Relaxed surfaces of AlGaO3 (C2/m)

Miller indices refer to the conventional cell with roughly a = 12.1 Å, b = 3.0 Å, c = 5.7 Å, beta = 103.4°. A slab's termination, or an adsorbate's site, needn't be the most stable one. Unless it was free, the lattice is the bulk crystal's, which may come from another functional.

A (001) slab (4 Al, 4 Ga and 12 O atoms), relaxed in r2SCAN:
20
Lattice="2.9859 0 0 1.493 6.0481 0 0 0 24.257" pbc="T T F"
O 1.493 4.562 7.094
O 1.493 1.043 7.629
Al 2.986 0.018 7.948
Ga 1.493 2.984 7.901
O 2.986 3.019 8.986
O 1.493 5.709 9.749
Al 2.986 2.604 10.668
O 1.493 1.715 10.862
Ga 2.986 5.82 10.964
O 2.986 4.011 11.751
O 1.493 6.026 12.506
Ga 1.493 4.217 13.293
O 1.493 2.274 13.395
Al 2.986 1.384 13.589
O 2.986 4.328 14.508
O 2.986 0.97 15.271
Al 2.986 3.971 16.309
Ga 1.493 1.005 16.356
O 1.493 2.945 16.628
O 2.986 5.474 17.163

A (001) slab with F added as an adsorbate (8 Al, 1 F, 8 Ga and 24 O atoms, net moment 1 μB), relaxed in r2SCAN with the first 28 atoms held:
41
Lattice="5.9719 0 0 1.493 6.0481 0 0 0 24.257" pbc="T T F"
O 1.493 4.562 5.844
O 4.479 4.562 5.844
O 1.493 1.043 6.379
O 4.479 1.043 6.379
Al 2.986 0.018 6.698
Al 5.972 0.018 6.698
Ga 1.493 2.984 6.651
Ga 4.479 2.984 6.651
O 2.986 3.019 7.736
O 5.972 3.019 7.736
O 1.493 5.709 8.499
O 4.479 5.709 8.499
Al 2.986 2.604 9.418
Al 5.972 2.604 9.418
O 1.493 1.715 9.612
O 4.479 1.715 9.612
Ga 2.986 5.82 9.714
Ga 5.972 5.82 9.714
O 2.986 4.011 10.501
O 5.972 4.011 10.501
O 1.493 6.026 11.256
O 4.479 6.026 11.256
Ga 1.493 4.217 12.043
Ga 4.479 4.217 12.043
O 1.493 2.274 12.145
O 4.479 2.274 12.145
Al 2.986 1.384 12.339
Al 5.972 1.384 12.339
O 2.991 4.383 13.211
O 5.968 4.36 13.235
O 5.984 0.868 14.003
O 2.977 1.103 14.085
Al 3.031 3.977 14.949
Al 5.935 3.975 14.998
Ga 1.442 1.127 15.189
Ga 4.543 1.082 15.184
O 4.472 2.998 15.278
O 1.508 3.132 15.312
O 3.314 5.468 15.873
O 5.648 5.466 15.893
F 6.009 1.261 16.5

A (001) slab (8 Al, 8 Ga and 24 O atoms), relaxed in HSE06+D4 with the first 28 atoms held:
40
Lattice="5.9719 0 0 1.493 6.0481 0 0 0 24.257" pbc="T T F"
O 1.493 4.562 5.844
O 4.479 4.562 5.844
O 1.493 1.043 6.379
O 4.479 1.043 6.379
Al 2.986 0.018 6.698
Al 5.972 0.018 6.698
Ga 1.493 2.984 6.651
Ga 4.479 2.984 6.651
O 2.986 3.019 7.736
O 5.972 3.019 7.736
O 1.493 5.709 8.499
O 4.479 5.709 8.499
Al 2.986 2.604 9.418
Al 5.972 2.604 9.418
O 1.493 1.715 9.612
O 4.479 1.715 9.612
Ga 2.986 5.82 9.714
Ga 5.972 5.82 9.714
O 2.986 4.011 10.501
O 5.972 4.011 10.501
O 1.493 6.026 11.256
O 4.479 6.026 11.256
Ga 1.493 4.217 12.043
Ga 4.479 4.217 12.043
O 1.493 2.274 12.145
O 4.479 2.274 12.145
Al 2.986 1.384 12.339
Al 5.972 1.384 12.339
O 2.986 4.323 13.246
O 5.972 4.323 13.246
O 2.986 0.963 14.011
O 5.972 0.963 14.011
Al 2.986 3.961 15.04
Al 5.972 3.961 15.04
Ga 1.493 0.996 15.084
Ga 4.479 0.996 15.084
O 1.493 2.936 15.356
O 4.479 2.936 15.356
O 2.986 5.466 15.886
O 5.972 5.466 15.886

A (001) slab with F added as an adsorbate (8 Al, 1 F, 8 Ga and 24 O atoms, net moment 1 μB), relaxed in HSE06+D4 with the first 28 atoms held:
41
Lattice="5.9719 0 0 1.493 6.0481 0 0 0 24.257" pbc="T T F"
O 1.493 4.562 5.844
O 4.479 4.562 5.844
O 1.493 1.043 6.379
O 4.479 1.043 6.379
Al 2.986 0.018 6.698
Al 5.972 0.018 6.698
Ga 1.493 2.984 6.651
Ga 4.479 2.984 6.651
O 2.986 3.019 7.736
O 5.972 3.019 7.736
O 1.493 5.709 8.499
O 4.479 5.709 8.499
Al 2.986 2.604 9.418
Al 5.972 2.604 9.418
O 1.493 1.715 9.612
O 4.479 1.715 9.612
Ga 2.986 5.82 9.714
Ga 5.972 5.82 9.714
O 2.986 4.011 10.501
O 5.972 4.011 10.501
O 1.493 6.026 11.256
O 4.479 6.026 11.256
Ga 1.493 4.217 12.043
Ga 4.479 4.217 12.043
O 1.493 2.274 12.145
O 4.479 2.274 12.145
Al 2.986 1.384 12.339
Al 5.972 1.384 12.339
O 2.991 4.38 13.2
O 5.968 4.356 13.223
O 5.983 0.856 13.991
O 2.974 1.109 14.074
Al 3.036 3.965 14.928
Al 5.932 3.97 14.977
Ga 1.441 1.123 15.162
Ga 4.54 1.071 15.157
O 4.475 2.988 15.252
O 1.508 3.133 15.287
O 3.333 5.46 15.842
O 5.617 5.459 15.855
F 6.013 1.25 16.476
